Relaxed crystal structures

LiTaO3 (Pnma), relaxed in r2SCAN:
{"group": "Pnma", "cell": {"a": 5.076, "b": 8.499, "c": 4.702}, "sites": [["Li", "4a", 0, 0, 0], ["Ta", "4c", 0.0564, 0.25, 0.4431], ["O", "4c", 0.3917, 0.25, 0.6924], ["O", "8d", 0.2022, 0.6023, 0.7068]]}

LiSc2TaO6 (Pmn21), relaxed in r2SCAN:
{"group": "Pmn2_1", "cell": {"a": 8.775, "b": 5.041, "c": 5.248}, "sites": [["Li", "2a", 0, 0.1944, 0.645], ["Sc", "4b", 0.1969, 0.7453, 0.526], ["Ta", "2a", 0, 0.7556, 0.0315], ["O", "2a", 0, 0.9494, 0.354], ["O", "2a", 0, 0.5575, 0.7055], ["O", "4b", 0.1556, 0.9884, 0.8522], ["O", "4b", 0.1647, 0.5401, 0.1801]]}

LiLu2TaO6 (Pmn21), relaxed in r2SCAN:
{"group": "Pmn2_1", "cell": {"a": 9.101, "b": 5.203, "c": 5.393}, "sites": [["Li", "2a", 0, 0.1941, 0.65], ["Lu", "4b", 0.1991, 0.7448, 0.5193], ["Ta", "2a", 0, 0.7602, 0.0232], ["O", "2a", 0, 0.9497, 0.3397], ["O", "2a", 0, 0.5559, 0.708], ["O", "4b", 0.1483, 0.9884, 0.8466], ["O", "4b", 0.1606, 0.5528, 0.1625]]}

LiLuHfTaO5N (P21), relaxed in r2SCAN:
{"group": "P2_1", "cell": {"a": 5.143, "b": 5.323, "c": 9.048, "beta": 89.19}, "sites": [["Li", "2a", 0.1936, 0.65, 0.7538], ["Hf", "2a", 0.7533, 0.5318, 0.9519], ["Lu", "2a", 0.7355, 0.5257, 0.5514], ["Ta", "2a", 0.7708, 0.0239, 0.7588], ["O", "2a", 0.9391, 0.3591, 0.7584], ["O", "2a", 0.5534, 0.7133, 0.7601], ["N", "2a", 0.9838, 0.8547, 0.9105], ["O", "2a", 0.9879, 0.8585, 0.6026], ["O", "2a", 0.5302, 0.192, 0.9148], ["O", "2a", 0.5502, 0.169, 0.5921]]}

Li2Lu3HfTa2O11N (P1), relaxed in r2SCAN:
{"group": "P1", "cell": {"a": 5.175, "b": 5.366, "c": 9.059, "alpha": 89.89, "beta": 89.51, "gamma": 89.34}, "sites": [["Li", "1a", 0.194, 0.65, 0.754], ["Li", "1a", 0.8072, 0.1579, 0.2493], ["Hf", "1a", 0.751, 0.5329, 0.9474], ["Lu", "1a", 0.7415, 0.5233, 0.5555], ["Lu", "1a", 0.2581, 0.0297, 0.048], ["Lu", "1a", 0.2614, 0.0314, 0.4531], ["Ta", "1a", 0.7745, 0.0229, 0.7617], ["Ta", "1a", 0.2425, 0.5351, 0.2521], ["N", "1a", 0.9748, 0.8448, 0.9088], ["O", "1a", 0.9491, 0.3546, 0.7587], ["O", "1a", 0.5529, 0.7129, 0.7603], ["O", "1a", 0.9891, 0.8549, 0.6025], ["O", "1a", 0.5457, 0.2004, 0.9099], ["O", "1a", 0.5543, 0.1713, 0.5905], ["O", "1a", 0.0582, 0.854, 0.2502], ["O", "1a", 0.4441, 0.2173, 0.2484], ["O", "1a", 0.004, 0.3668, 0.097], ["O", "1a", 0.013, 0.3607, 0.3974], ["O", "1a", 0.4659, 0.6674, 0.0871], ["O", "1a", 0.4507, 0.6704, 0.4102]]}

Li4Lu7HfTa4O23N (P1), relaxed in r2SCAN:
{"group": "P1", "cell": {"a": 10.38, "b": 5.379, "c": 9.08, "alpha": 89.93, "beta": 89.76, "gamma": 89.67}, "sites": [["Li", "1a", 0.097, 0.652, 0.75], ["Li", "1a", 0.5982, 0.6589, 0.7504], ["Li", "1a", 0.4038, 0.1619, 0.2491], ["Li", "1a", 0.9042, 0.1571, 0.2465], ["Hf", "1a", 0.3762, 0.5336, 0.945], ["Lu", "1a", 0.3704, 0.5236, 0.5535], ["Lu", "1a", 0.873, 0.53, 0.9481], ["Lu", "1a", 0.8741, 0.5301, 0.5493], ["Lu", "1a", 0.1316, 0.0283, 0.046], ["Lu", "1a", 0.6266, 0.0319, 0.0493], ["Lu", "1a", 0.133, 0.0292, 0.4494], ["Lu", "1a", 0.6267, 0.033, 0.4497], ["Ta", "1a", 0.387, 0.0237, 0.76], ["Ta", "1a", 0.8816, 0.0334, 0.7483], ["Ta", "1a", 0.122, 0.5294, 0.2478], ["Ta", "1a", 0.6207, 0.5401, 0.2508], ["N", "1a", 0.4873, 0.8466, 0.9068], ["O", "1a", 0.4746, 0.356, 0.7577], ["O", "1a", 0.2763, 0.7133, 0.7584], ["O", "1a", 0.494, 0.857, 0.6015], ["O", "1a", 0.2735, 0.1999, 0.9078], ["O", "1a", 0.2777, 0.1704, 0.5886], ["O", "1a", 0.9958, 0.8556, 0.8967], ["O", "1a", 0.9762, 0.3496, 0.7474], ["O", "1a", 0.7793, 0.7186, 0.7484], ["O", "1a", 0.996, 0.8557, 0.5991], ["O", "1a", 0.7774, 0.1738, 0.9094], ["O", "1a", 0.7773, 0.1746, 0.5879], ["O", "1a", 0.0293, 0.8471, 0.2434], ["O", "1a", 0.2242, 0.2136, 0.2466], ["O", "1a", 0.0093, 0.3559, 0.0978], ["O", "1a", 0.0079, 0.3565, 0.3945], ["O", "1a", 0.2333, 0.6654, 0.0834], ["O", "1a", 0.2253, 0.6684, 0.4082], ["O", "1a", 0.5262, 0.8573, 0.2526], ["O", "1a", 0.7213, 0.2228, 0.2484], ["O", "1a", 0.5004, 0.3692, 0.0966], ["O", "1a", 0.5056, 0.3618, 0.3975], ["O", "1a", 0.7253, 0.6763, 0.0903], ["O", "1a", 0.7247, 0.6759, 0.4094]]}

LiLuScTaO6 (Pm), relaxed in r2SCAN:
{"group": "Pm", "cell": {"a": 5.126, "b": 8.924, "c": 5.319, "beta": 88.38}, "sites": [["Li", "1a", 0.194, 0, 0.648], ["Li", "1b", 0.8045, 0.5, 0.1849], ["Sc", "2c", 0.7446, 0.1946, 0.5421], ["Lu", "2c", 0.2543, 0.2967, 0.0447], ["Ta", "1a", 0.758, 0, 0.0454], ["Ta", "1b", 0.2419, 0.5, 0.5503], ["O", "1a", 0.9538, 0, 0.3594], ["O", "1a", 0.5523, 0, 0.7312], ["O", "2c", 0.9808, 0.1514, 0.8562], ["O", "2c", 0.5525, 0.1613, 0.2045], ["O", "1b", 0.0522, 0.5, 0.8744], ["O", "1b", 0.4402, 0.5, 0.2246], ["O", "2c", 0.005, 0.3471, 0.383], ["O", "2c", 0.4588, 0.3361, 0.6808]]}

LiLuScTaO6 (R3), relaxed in r2SCAN:
{"group": "R3", "cell": {"a": 5.389, "c": 14.124}, "sites": [["Ta", "3a", 0, 0, 0], ["Lu", "3a", 0, 0, 0.2825], ["Sc", "3a", 0, 0, 0.5014], ["Li", "3a", 0, 0, 0.7923], ["O", "9b", 0.063, 0.3409, 0.065], ["O", "9b", 0.3066, 0.2737, 0.904]]}

LiLuScTaO6 (Pc), relaxed in r2SCAN:
{"group": "Pn", "cell": {"a": 8.936, "b": 5.125, "c": 5.316, "beta": 89.64}, "sites": [["Li", "2a", 0.002, 0.1942, 0.648], ["Sc", "2a", 0.1953, 0.7445, 0.5236], ["Lu", "2a", 0.7989, 0.7458, 0.5266], ["Ta", "2a", -0.0002, 0.7583, 0.0295], ["O", "2a", 0.0033, 0.9507, 0.3491], ["O", "2a", 0.005, 0.5563, 0.7088], ["O", "2a", 0.1516, 0.9818, 0.8426], ["O", "2a", 0.8479, 0.9947, 0.8603], ["O", "2a", 0.1617, 0.5535, 0.1826], ["O", "2a", 0.8368, 0.5406, 0.1647]]}
